Relaxed structures: C2/c Nb2O5(100) on I4/mmm RbAgO(101)

2 cells of Nb2O5(100) on 1 of RbAgO(101), with [011] along [1-1-1]; the film is strained by +3.8% and +2.4% in the plane and −2.1% along its normal. The learned potential PET-MAD placed the film on the substrate, for up to three pairs of terminations. DFT then relaxed up to 6 Å on each side of the interface, with the rest of the substrate held and the rest of the film rigid, and the same atoms of each slab alone.

The interface (16 Ag, 24 Nb, 76 O and 16 Rb atoms), relaxed in r2SCAN+rVV10:
132
Lattice="7.6112 0 0 1.0843 7.5335 0 0 0 51.2" pbc="T T F"
Rb 5.348 2.73 6.537
O 5.785 4.985 7.627
Rb 1.988 1.783 8.182
Ag 5.737 6.931 8.18
Ag 7.664 4.673 8.326
O 4.638 1.367 8.824
O 1.921 4.353 9.084
Ag 6.516 1.05 9.631
Ag 1.91 6.304 9.72
Rb 4.491 3.999 9.927
O 0.786 0.716 10.4
Rb 3.399 0.487 11.438
Rb 0.936 3.291 11.51
O 3.527 3.056 12.508
Rb 8.551 7.409 13.024
Ag 5.422 2.774 13.227
Ag 3.518 4.971 13.227
O 7.316 2.511 13.953
O 3.527 6.884 13.953
Ag 7.325 4.423 14.679
Ag 5.422 6.62 14.679
Rb 2.292 1.986 14.882
O 7.316 6.338 15.398
Rb 6.383 1.397 16.442
Rb 2.292 6.118 16.442
O 1.359 1.177 17.486
Rb 6.383 5.53 18.002
Ag 3.253 0.895 18.205
Ag 1.35 3.092 18.205
O 5.147 0.632 18.931
O 1.359 5.005 18.931
Ag 5.156 2.544 19.657
Ag 3.253 4.741 19.657
Rb 0.123 0.107 19.86
O 5.147 4.46 20.376
Rb 5.381 7.027 21.441
Rb 7.73 4.24 21.505
O 7.962 6.847 22.369
Rb 4.193 3.605 22.912
Ag 2.309 6.808 22.947
Ag 6.726 1.165 23.208
O 4.084 6.432 23.882
O 6.769 3.054 23.974
Ag 3.085 0.718 24.862
Ag 0.898 2.42 24.924
Rb 1.676 5.33 25.487
Rb 5.512 4.876 25.642
O 2.934 2.701 25.821
O 5.264 2.82 27.429
O 3.066 0.62 27.503
O 7.481 4.682 27.524
Nb 3.131 2.757 27.727
O 3.357 4.636 27.815
O 1.765 6.678 27.756
O 1.236 2.553 28.049
Nb 6.87 2.567 28.313
Nb 3.55 6.637 28.347
O 6.536 0.757 28.451
O 5.58 6.241 28.5
Nb 7.452 6.253 28.496
O 3.598 2.446 29.826
O 6.592 3.204 30.046
O 3.275 7.074 30.129
O 8.024 5.813 30.204
O 4.006 4.745 31.34
O 7.317 0.943 31.358
O 1.499 3.202 31.381
O 5.889 7.006 31.369
Nb 3.576 2.995 31.586
Nb 7.376 3.029 31.806
Nb 4.169 6.777 31.812
Nb 7.965 6.817 31.849
O 2.71 1.035 32.519
O 5.289 2.407 32.495
O 7.026 4.791 32.554
O 2.041 6.217 32.558
O 7.814 2.188 33.626
O 2.817 3.569 33.627
O 4.551 5.955 33.626
O 7.165 7.336 33.627
Nb 1.903 1.564 34.384
Nb 5.711 1.569 34.389
Nb 2.448 5.336 34.389
Nb 6.251 5.331 34.384
O 3.977 1.337 34.774
O 5.769 3.658 34.781
O 8.324 5.104 34.774
O 2.506 7.425 34.781
O 6.548 1.423 36.1
O 1.872 2.413 36.1
O 3.285 5.19 36.1
O 6.22 6.18 36.1
O 2.66 0.183 37.416
O 4.445 2.509 37.425
O 7.008 3.95 37.416
O 1.182 6.276 37.425
Nb 2.713 2.272 37.811
Nb 6.519 2.281 37.814
Nb 3.256 6.048 37.814
Nb 7.061 6.039 37.811
O 5.597 0.27 38.569
O 0.604 1.654 38.572
O 2.333 4.037 38.569
O 4.952 5.42 38.572
O 3.135 1.431 39.66
O 5.75 2.812 39.661
O 7.483 5.198 39.66
O 2.486 6.579 39.661
Nb 1.012 0.811 40.413
Nb 4.827 0.797 40.411
Nb 1.563 4.564 40.411
Nb 5.359 4.578 40.413
O 6.897 0.599 40.815
O 1.113 2.887 40.819
O 3.634 4.366 40.815
O 5.46 6.654 40.819
O 1.789 0.645 42.155
O 4.774 1.593 42.153
O 6.136 4.411 42.155
O 1.511 5.36 42.153
Nb 1.521 1.1 43.962
O 7.027 1.094 44.007
Nb 5.185 1.262 43.96
O 1.612 2.951 43.999
O 3.764 4.861 44.007
Nb 5.869 4.867 43.962
Nb 1.922 5.029 43.96
O 5.959 6.718 43.999
O 3.224 0.971 44.673
O 5.296 2.972 44.666
O 7.572 4.738 44.673
O 2.032 6.739 44.666

The strained slab of C2/c Nb2O5(100) alone (24 Nb and 60 O atoms), relaxed in r2SCAN+rVV10:
84
Lattice="7.6112 0 0 1.0843 7.5335 0 0 0 30.24" pbc="T T F"
O 3.113 0.878 6.546
O 5.19 2.872 6.546
O 7.46 4.645 6.546
O 1.927 6.639 6.546
O 6.801 0.89 7.243
O 1.38 2.755 7.244
O 3.537 4.657 7.243
O 5.728 6.52 7.244
Nb 3.22 2.574 7.258
Nb 6.885 2.737 7.256
Nb 7.568 6.341 7.258
Nb 3.622 6.504 7.256
O 3.639 2.231 9.069
O 6.605 3.2 9.068
O 7.987 5.998 9.069
O 3.342 6.967 9.068
O 7.288 0.949 10.404
O 1.509 3.228 10.406
O 4.024 4.716 10.404
O 5.857 6.994 10.407
Nb 3.578 3.028 10.802
Nb 7.385 3.023 10.8
Nb 4.122 6.79 10.8
Nb 7.925 6.795 10.802
O 2.674 1.026 11.558
O 5.277 2.42 11.559
O 7.022 4.793 11.558
O 2.014 6.186 11.559
O 7.801 2.182 12.651
O 2.804 3.563 12.652
O 4.537 5.949 12.651
O 7.152 7.33 12.652
Nb 1.889 1.558 13.409
Nb 5.698 1.563 13.413
Nb 2.434 5.33 13.413
Nb 6.237 5.325 13.409
O 3.963 1.331 13.798
O 5.756 3.652 13.806
O 8.311 5.098 13.798
O 2.492 7.419 13.806
O 6.535 1.417 15.125
O 1.858 2.408 15.125
O 3.272 5.184 15.125
O 6.206 6.174 15.125
O 2.647 0.177 16.441
O 4.431 2.503 16.45
O 6.995 3.944 16.441
O 1.168 6.27 16.45
Nb 2.699 2.267 16.836
Nb 6.506 2.276 16.839
Nb 3.242 6.042 16.839
Nb 7.047 6.033 16.836
O 5.583 0.265 17.593
O 0.591 1.648 17.597
O 2.32 4.031 17.593
O 4.939 5.414 17.597
O 3.122 1.425 18.685
O 5.736 2.807 18.686
O 7.469 5.192 18.685
O 2.473 6.573 18.686
Nb 0.998 0.805 19.438
Nb 4.813 0.792 19.436
Nb 1.55 4.558 19.436
Nb 5.346 4.572 19.438
O 6.884 0.593 19.84
O 1.099 2.881 19.844
O 3.62 4.36 19.84
O 5.447 6.648 19.844
O 1.775 0.639 21.18
O 4.761 1.587 21.178
O 6.123 4.406 21.18
O 1.497 5.354 21.178
Nb 1.507 1.094 22.986
O 7.013 1.088 23.032
Nb 5.172 1.256 22.985
O 1.598 2.945 23.023
O 3.75 4.855 23.032
Nb 5.855 4.861 22.986
Nb 1.908 5.023 22.985
O 5.946 6.712 23.023
O 3.21 0.965 23.698
O 5.282 2.966 23.691
O 7.558 4.732 23.698
O 2.019 6.733 23.691
